Relaxed structures: amorphous Hf40Al30Sc17Y13 oxide

A learned potential made each cell by melting and quenching, and DFT then relaxed it at 0 K.

A cell of the glass, with its volume free (Al11Hf15O63Sc6Y5), relaxed in r2SCAN+rVV10:
100
Lattice="10.5484 0 0 0 10.5484 0 0 0 10.5484" pbc="T T T"
Al 4.454 1.088 0.171
O 6.295 8.145 0.281
O 5.073 2.716 0.485
O 5.797 5.23 0.65
O 0.254 0.522 0.707
O 2.55 3.374 0.703
Y 4.41 7.238 0.707
O 8.446 9.841 0.703
O 1.128 5.8 0.774
Al 4.178 4.196 0.936
O 2.959 0.584 1.117
Sc 10.209 7.269 1.132
Al 6.76 2.199 1.202
O 8.625 4.725 1.351
O 8.663 1.766 1.58
O 5.729 0.711 1.726
Hf 1.39 2.042 1.667
O 1.247 8.706 1.693
Al 9.43 0.221 2.061
O 3.675 5.329 2.238
O 4.313 8.892 2.277
Y 6.752 9.037 2.335
O 6.74 3.396 2.53
Hf 7.079 5.484 2.511
O 5.807 7.004 2.494
O 0.585 3.63 2.651
O 8.353 7.411 2.683
Hf 1.723 5.343 2.793
Hf 3.905 0.167 2.916
Sc 9.15 3.374 2.865
O 0.278 6.724 3.143
O 0.224 0.933 3.164
O 2.921 2.115 3.178
Al 1.551 8.442 3.394
O 8.361 10.24 3.406
O 2.619 7.103 3.697
O 8.583 5.147 4.016
O 2.408 9.941 4.025
Hf 4.562 6.884 4.077
O 5.714 5.181 4.289
O 5.084 0.696 4.436
O 8.394 2.364 4.385
O 0.197 8.968 4.419
Y 6.124 2.683 4.503
Hf 9.4 7.398 4.47
Al 0.93 0.221 4.654
O 2.098 4.511 4.679
Al 8.528 0.691 4.84
Al 2.729 2.85 4.763
O 5.686 8.436 4.765
O 1.807 1.598 5.686
O 4.177 3.151 5.74
O 10.053 0.618 5.842
O 8.554 8.768 5.816
Sc 8.666 4.634 5.937
O 7.248 0.649 6.038
O 10.447 3.72 5.988
Hf 5.56 10.035 5.988
O 10.172 6.328 6.149
O 3.859 6.523 6.056
O 7.018 3.525 6.304
O 7.426 6.287 6.295
Sc 1.25 5.144 6.415
Y 5.538 5.109 6.595
Al 7.518 7.86 6.929
O 3.819 9.321 7.029
Hf 0.372 2.225 7.187
O 5.045 0.94 7.372
O 0.638 8.618 7.372
Hf 9.703 9.815 7.373
Sc 3.693 2.401 7.633
O 6.335 8.929 7.656
Hf 3.496 7.464 7.803
O 1.889 3.438 7.875
Y 6.949 2.144 7.999
O 9.203 2.716 8.219
O 1.888 6.276 8.174
O 5.04 3.628 8.332
O 8.639 8.206 8.302
O 5.1 6.491 8.446
O 0.287 0.636 8.512
Hf 10.41 7.068 8.519
Al 4.236 10.215 8.554
O 8.294 0.279 8.66
O 10.433 5.006 8.657
O 7.22 4.844 8.782
O 3.296 1.032 9.224
Al 5.542 5.019 9.426
O 3.43 8.746 9.56
Hf 7.242 9.296 9.61
O 5.605 0.045 9.721
Hf 1.65 4.562 9.799
Hf 8.813 4.521 9.876
Hf 9.421 1.45 9.99
O 3.642 5.196 10.034
O 0.42 8.271 9.974
O 9.142 6.528 10.139
O 7.596 2.53 10.155
O 0.107 3.076 10.45
Sc 1.672 9.676 10.542

A cell of the glass, with its volume free (Al11Hf15O63Sc6Y5), relaxed in r2SCAN+rVV10:
100
Lattice="10.685 0 0 0 10.685 0 0 0 10.685" pbc="T T T"
O 10.557 0.607 0.039
Hf 6.617 5.296 0.191
Sc 9 2.003 0.302
O 0.389 8.679 0.417
Hf 6.873 10.21 0.478
O 2.796 0.954 0.66
O 4.573 4.356 0.726
O 3.167 8.749 0.657
Sc 5.45 2.392 1.145
O 7.208 3.529 1.086
O 5.296 6.726 1.181
O 10.501 6.236 1.272
Hf 1.399 10.378 1.311
O 9.765 3.458 1.538
O 8.226 0.728 1.661
Hf 9.413 7.958 1.673
O 5.679 0.5 1.763
O 7.743 5.952 1.947
Al 4.133 5.475 2.027
O 7.292 8.652 1.992
O 2.715 6.441 2.291
Al 3.225 8.135 2.28
Al 8.337 4.263 2.45
O 10.105 9.742 2.417
O 1.163 1.068 2.856
O 4.762 2.891 2.923
O 1.916 9.089 2.948
Hf 6.316 7.177 3.017
Al 8.944 0.153 3.125
O 1.634 3.801 3.183
O 4.718 8.406 3.196
Sc 10.629 2.778 3.356
Y 0.824 5.86 3.38
Sc 2.947 2.297 3.516
O 4.917 5.586 3.604
O 9.803 7.413 3.551
O 7.277 3.795 3.763
O 9.669 4.569 3.816
Y 5.54 10.383 3.764
O 3.515 0.424 4.034
O 9.323 1.499 4.2
O 7.958 9.926 4.296
Al 5.759 3.193 4.422
Hf 1.632 10.408 4.477
O 7.238 7.255 4.814
O 6.076 1.539 5.018
O 3.667 3.233 5.198
Hf 9.105 8.365 5.194
O 2.015 5.772 5.33
Y 8.049 5.148 5.376
O 10.495 9.802 5.486
O 1.489 1.51 5.565
Hf 4.083 5.254 5.588
O 5.897 4.405 5.805
Y 8.287 0.691 6.047
O 4.488 7.172 6.046
O 5.67 9.834 6.048
O 9.883 6.647 6.123
O 2.454 9.568 6.078
Al 5.383 0.823 6.506
Al 3.231 8.218 6.793
Hf 2.509 2.64 6.881
O 8.107 8.927 6.93
Hf 0.781 5.859 6.972
Hf 6.157 8.101 7.039
O 0.739 3.808 7.152
O 8.72 4.015 7.164
O 3.979 1.25 7.379
O 7.398 6.373 7.35
O 9.796 1.305 7.456
O 6.713 1.361 7.504
O 3.368 4.517 7.542
O 1.87 7.421 7.511
Y 0.834 10.564 7.477
Al 10.009 2.981 7.832
O 4.362 8.522 8.084
Al 7.753 4.946 8.309
O 1.852 1.654 8.516
O 10.295 9.018 8.57
Sc 8.564 7.762 8.685
Al 6.352 2.169 8.978
O 0.14 6.174 8.984
O 6.645 8.248 9.076
O 2.142 9.764 9.134
O 6.714 3.864 9.162
O 5.338 6 9.42
Hf 3.422 0.629 9.502
O 9.751 3.317 9.539
Sc 1.459 7.867 9.508
Hf 3.631 4.788 9.553
O 4.766 2.248 9.797
O 8.283 5.859 9.799
O 3.014 6.656 9.819
Hf 4.653 7.97 9.987
O 7.334 1.202 10.081
Al 10.054 9.765 10.115
O 5.111 10.064 10.126
O 1.856 4.307 10.363
Hf 0.005 4.835 10.523
O 8.573 8.991 10.559

A cell of the glass, with its volume free (Al11Hf15O63Sc7Y4), relaxed in r2SCAN+rVV10:
100
Lattice="10.7248 0 0 0 10.7248 0 0 0 10.7248" pbc="T T T"
Hf 2.853 6.627 0.166
Hf 1.086 3.848 0.259
O 10.323 2.478 0.42
Hf 1.983 9.616 0.418
O 0.098 10.349 0.51
O 3.971 10.275 0.473
Al 7.937 0.524 0.703
O 6.007 5.488 0.832
O 2.967 4.689 1.024
O 4.638 2.339 1.133
O 6.341 0.208 1.217
O 10.317 4.903 1.174
O 4.337 7.407 1.32
Hf 5.48 9.063 1.275
O 1.751 7.861 1.416
O 1.751 2.515 1.644
Hf 0.328 1.114 1.863
O 8.249 3.584 1.95
O 8.919 0.871 2.126
O 1.882 10.498 2.244
Al 5.171 1.038 2.392
Sc 3.355 3.286 2.531
Hf 5.555 6.247 2.665
Hf 9.155 5.424 2.758
O 9.294 7.344 2.773
O 6.475 8.031 2.791
Al 8.173 2.182 3.007
O 5.025 10.017 3.168
O 6.44 1.946 3.307
Y 2.293 8.57 3.495
O 3.874 1.647 3.567
O 4.754 4.532 3.594
O 7.23 5.377 3.56
O 0.183 1.647 3.826
O 4 7 3.843
Al 9.245 8.56 4.034
O 2.244 4.19 4.057
O 0.104 9.322 4.176
Al 6.18 9.08 4.299
O 10.119 4.78 4.42
O 7.903 9.695 4.433
Hf 6.377 3.69 4.549
Al 3.105 5.67 4.583
O 8.273 2.633 4.727
O 1.627 6.754 4.683
Hf 0.764 3.222 4.951
O 2.685 10.152 5.059
Sc 0.809 0.136 5.152
Hf 3.857 1.072 5.454
O 9.222 7.487 5.467
O 6.128 7.691 5.565
O 5.63 10.391 5.737
Hf 0.082 6.289 5.825
Y 7.656 0.683 5.887
O 5.257 2.637 5.928
O 2.106 1.98 6.016
O 7.183 4.628 6.184
O 3.759 5.553 6.251
O 10.284 2.066 6.448
O 0.764 4.432 6.565
Sc 7.707 6.736 6.617
Al 4.882 6.882 6.588
Sc 9.038 3.723 6.843
O 0.788 10.47 7.063
O 4.045 8.289 7.162
Al 4.94 9.77 7.245
O 7.521 2.359 7.431
O 9.358 5.726 7.35
O 3.738 0.319 7.492
O 1.091 6.896 7.467
Sc 5.976 3.665 7.693
O 5.971 6.123 7.789
Y 1.974 8.878 7.837
O 7.997 10.603 7.898
Hf 0.925 1.561 7.985
Y 2.356 5.014 8.032
O 7.879 7.785 8.389
Al 8.493 1.538 8.688
O 9.407 3.313 8.787
O 5.643 10.137 8.822
O 10.107 0.834 8.982
O 4.638 2.632 8.986
Sc 10.174 6.696 9.029
O 1.696 3.139 9.106
Al 7.271 9.334 9.083
O 0.06 8.587 9.217
O 2.141 0.34 9.458
Hf 4.15 0.752 9.499
O 6.728 4.195 9.538
O 4.006 5.521 9.496
Hf 6.729 6.34 9.704
O 2.802 8.266 9.743
Al 9.994 10.005 9.759
O 1.171 5.719 9.872
O 8.631 5.842 10.159
O 7.802 1.847 10.298
O 6.399 8.226 10.399
O 8.367 9.9 10.391
Hf 8.662 3.768 10.639
Sc 4.884 3.95 10.616

A cell of the glass, with its volume free (Al11Hf14O61Sc6Y5), relaxed in r2SCAN+rVV10:
97
Lattice="10.5139 0 0 0 10.5139 0 0 0 10.5139" pbc="T T T"
O 7.742 2.841 0.011
O 10.005 4.266 0.136
O 9.572 7.307 0.384
Al 0.413 0.749 0.491
O 4.149 9.671 0.819
Hf 5.732 6.232 0.913
Sc 3.301 4.272 0.999
O 9.944 9.748 1.044
O 3.525 6.345 1.052
O 3.856 2.311 1.248
Al 9.093 3.279 1.342
O 6.72 9.897 1.296
Y 6.009 2.722 1.385
O 1.806 8.211 1.358
O 9.944 1.754 1.497
O 1.828 0.368 1.567
Hf 10.28 8.001 2.156
O 1.826 3.893 2.273
O 5.336 4.683 2.32
Y 8.352 0.333 2.419
O 6.11 7.457 2.41
Al 2.686 6.899 2.526
O 7.828 2.732 2.582
Hf 5.241 9.537 2.636
O 9.551 4.361 2.736
Al 2.32 9.531 2.681
Y 2.468 1.949 3.029
O 0.948 6.47 3.013
O 5.824 1.118 3.079
O 3.591 8.299 3.075
O 8.686 8.478 3.129
Al 0.647 4.724 3.238
O 3.479 0.067 3.678
O 0.857 9.104 3.677
O 3.3 5.819 3.781
Al 8.168 3.905 3.956
Sc 7.344 7.377 4.18
Hf 4.957 4.993 4.538
O 6.083 9.306 4.47
O 8.588 0.386 4.569
Al 5.502 2.029 4.567
O 3.89 2.872 4.63
O 6.427 3.542 4.63
O 8.247 5.619 4.559
O 1.201 1.871 4.773
O 1.073 4.507 4.958
O 9.107 3.171 5.291
O 5.79 6.575 5.393
Al 0.836 8.665 5.415
Sc 2.188 6.141 5.45
Hf 9.935 1.418 5.668
Y 4.065 9.644 5.73
O 2.509 8.183 5.753
O 5.606 1.039 6.041
O 7.959 8.187 6.044
Hf 7.264 10.059 5.993
Hf 2.308 3.028 6.138
O 3.626 4.988 6.173
O 0.364 7.06 6.25
O 0.443 10.12 6.277
Y 9.493 5.062 6.454
O 3.12 0.692 7.034
O 8.516 0.733 7.069
O 0.797 2.092 7.31
O 5.745 9.163 7.251
O 1.549 4.535 7.437
Hf 6.607 7.228 7.353
O 7.763 5.591 7.602
Al 4.858 1.619 7.691
O 3.751 3.026 7.741
Al 0.784 7.106 8.046
Hf 1.274 0.171 8.052
O 6.439 2.574 8.082
O 5.305 5.845 8.078
O 9.278 3.365 8.21
Hf 3.535 4.974 8.358
O 0.239 8.699 8.513
O 2.481 6.919 8.632
O 10.237 5.865 8.662
Hf 8.157 1.787 8.784
Sc 6.672 4.456 8.87
Hf 0.647 3.553 9.04
O 7.58 8.086 8.984
O 10.114 0.507 9.342
O 4.952 0.756 9.265
O 2.493 9.747 9.354
O 7.716 0.024 9.617
Hf 9.171 9.079 9.697
O 1.559 1.785 9.86
O 2.272 4.458 9.882
Sc 6.001 9.577 9.874
Al 9.211 5.775 10.114
O 5.099 7.671 10.057
O 4.982 4.449 10.165
Hf 3.125 8.072 10.271
Sc 3.333 0.829 10.467
O 7.46 5.586 10.505

A cell of the glass, with its volume free (Al11Hf15O63Sc6Y5), relaxed in r2SCAN+rVV10:
100
Lattice="10.7045 0 0 0 10.7045 0 0 0 10.7045" pbc="T T T"
O 5.088 2.913 0.114
O 7.788 2.343 0.336
O 4.687 5.785 0.268
O 7.263 8.833 0.311
O 10.46 2.784 0.499
Al 0.125 6.619 0.599
Al 3.622 2.086 0.733
Sc 2.804 5.119 0.653
Y 2.534 8.622 0.667
O 10.604 0.278 1.087
O 4.767 8.71 1.129
Sc 6.325 4.088 1.228
Hf 6.128 10.265 1.338
O 2.445 3.237 1.442
O 6.952 6.027 1.634
O 9.278 6.893 1.58
Hf 9.621 9.065 1.621
O 4.565 0.912 1.711
O 0.869 5.312 1.705
O 0.724 8.032 1.769
O 8.093 0.013 1.914
Hf 9.092 1.843 1.878
Al 0.661 3.575 1.969
Hf 5.018 6.775 2.037
O 3.018 6.81 2.101
O 2.429 10.303 2.102
O 9.451 3.81 2.5
Al 0.96 0.385 2.685
O 4.862 4.738 2.687
O 6.99 3.105 2.868
O 0.524 2.103 2.969
Hf 8.076 6.622 3.234
O 8.498 8.553 3.296
Sc 1.484 6.475 3.423
O 10.345 10.122 3.389
O 5.981 10.239 3.412
O 6.139 7.518 3.533
Hf 3.859 0.241 3.571
O 8.751 1.61 3.889
Hf 8.181 10.424 4.094
Hf 5.47 3.543 4.205
O 1.932 0.591 4.304
O 4.19 2.044 4.267
O 1.691 4.461 4.322
Hf 8.611 3.669 4.353
O 9.553 5.638 4.403
O 7.089 5.214 4.541
O 0.444 7.719 4.745
Al 5.746 8.796 4.697
O 4.068 9.351 4.897
O 2.873 6.829 4.977
Hf 1.237 2.447 5.139
O 7.042 9.583 5.542
Y 0.696 9.829 5.486
O 7.059 2.791 5.625
O 10.071 3.133 5.63
O 4.74 4.554 5.762
O 9.267 10.323 5.885
Hf 2.822 5.05 5.965
Al 6.718 6.164 6.041
Hf 10.196 6.686 6.046
O 5.572 7.496 6.048
O 8.189 7.233 6.094
O 0.737 1.077 6.496
Hf 3.652 7.929 6.514
O 2.343 3.22 6.681
Al 8.316 8.977 6.696
O 0.863 5.625 6.998
O 2.037 9.02 6.99
Y 9.493 1.508 7.186
Al 6.697 3.318 7.235
O 6.873 5.046 7.371
O 10.045 8.361 7.413
O 3.511 6.209 7.549
O 3.415 0.696 7.569
O 7.601 9.592 8.133
Sc 3.33 2.407 8.294
O 5.352 2.905 8.303
Al 2.782 9.993 8.27
O 7.798 2.504 8.453
O 4.204 8.939 8.471
O 10.578 3.063 8.664
O 10.08 0.201 8.891
Sc 1.057 4.991 8.86
Y 5.098 5.328 8.896
Al 10.555 9.191 8.945
O 6.306 7.168 9.066
Hf 6.116 9.129 9.214
O 2.816 4.253 9.429
O 1.55 9.677 9.541
Al 6.356 2.099 9.747
Hf 9.034 3.597 9.868
O 9.945 5.443 10.012
O 6 0.375 10.101
Sc 0.647 1.186 10.071
O 2.649 1.473 10.086
O 7.258 4.658 10.096
O 1.634 6.538 10.274
O 9.956 8.238 10.316
Y 7.981 6.76 10.391

A cell of the glass, with its volume free (Al11Hf14O61Sc6Y5), relaxed in r2SCAN+rVV10:
97
Lattice="10.4096 0 0 0 10.4096 0 0 0 10.4096" pbc="T T T"
O 0.478 0.558 0.171
O 9.775 8.599 0.223
O 5.398 8.795 0.276
Hf 9.044 6.73 0.587
O 0.703 5.959 0.659
Sc 3.829 7.656 0.878
O 7.72 10.044 0.909
O 4.739 5.746 1.018
O 1.829 8.584 0.975
Hf 4.848 1.785 1.1
O 7.198 7.076 1.132
O 8.624 4.824 1.313
Sc 6.597 4.81 1.501
Al 6.547 8.702 1.691
O 1.335 2.629 1.869
O 6.638 2.64 2.041
Al 1.216 7.224 2.012
Y 1.14 0.029 2.261
O 3.286 0.666 2.341
Hf 10.329 4.267 2.288
O 5.822 0.303 2.375
Hf 7.827 1.002 2.422
O 9.268 2.486 2.433
O 4.098 3.213 2.396
O 2.836 6.759 2.419
O 10.047 6.608 2.674
O 5.004 8.399 2.945
Sc 3.908 5.242 3.092
O 9.513 0.053 3.194
O 6.034 5.049 3.33
O 7.472 8.472 3.322
Al 4.432 10.206 3.416
O 1.852 4.439 3.477
O 1.215 8.566 3.48
Hf 2.729 2.53 3.778
Y 9.46 8.197 4.163
O 1.26 1.141 4.288
Y 6.041 3.003 4.268
Al 6.126 7.949 4.32
O 7.737 1.476 4.437
Hf 9.808 1.929 4.406
O 9.984 3.989 4.366
O 4.455 1.375 4.512
O 3.006 6.109 4.924
O 4.269 3.995 4.97
Hf 2.383 8.016 5.05
O 3.704 9.548 4.952
Hf 1.142 4.99 5.495
O 0.594 6.969 5.521
O 5.8 6.747 5.643
O 6.12 9.291 5.575
O 1.978 3.089 5.728
O 9.771 9.597 5.883
Al 4.618 0.404 6.106
O 8.481 7.254 6.234
Y 7.803 0.199 6.375
O 9.611 1.715 6.416
Hf 4.237 5.341 6.464
O 6.012 1.497 6.604
O 1.744 8.918 6.742
Al 5.392 8.159 6.84
Sc 0.888 0.381 6.865
O 3.768 7.448 6.884
O 3.229 1.02 7.163
O 0.009 4.82 7.244
Sc 10.139 8.015 7.173
Al 2.66 2.715 7.295
O 2.387 5.268 7.343
O 7.761 4.078 7.371
Hf 7.538 6.135 7.581
O 4.84 9.669 7.744
O 4.131 3.51 7.803
Sc 9.515 3.148 7.943
O 5.611 5.347 8.083
O 1.186 2.131 8.152
O 6.376 7.732 8.234
Al 2.707 8.01 8.18
Y 6.29 2.734 8.384
O 7.654 9.817 8.433
O 10.375 9.812 8.408
O 1.044 7.48 8.725
Al 3.788 0.411 8.853
Hf 1.008 5.409 9.022
O 8.954 6.371 8.98
O 8.362 1.892 9.114
Al 6.069 9.363 9.128
O 2.637 9.508 9.163
O 3.389 6.847 9.456
O 5.466 0.769 9.611
Hf 4.256 4.974 9.604
Hf 8.941 0.076 9.773
O 10.342 3.782 9.77
O 2.443 4.195 9.863
Al 0.975 9.094 9.866
O 3.23 1.614 10.108
Hf 1.379 2.421 10.266
O 5.508 3.498 10.349
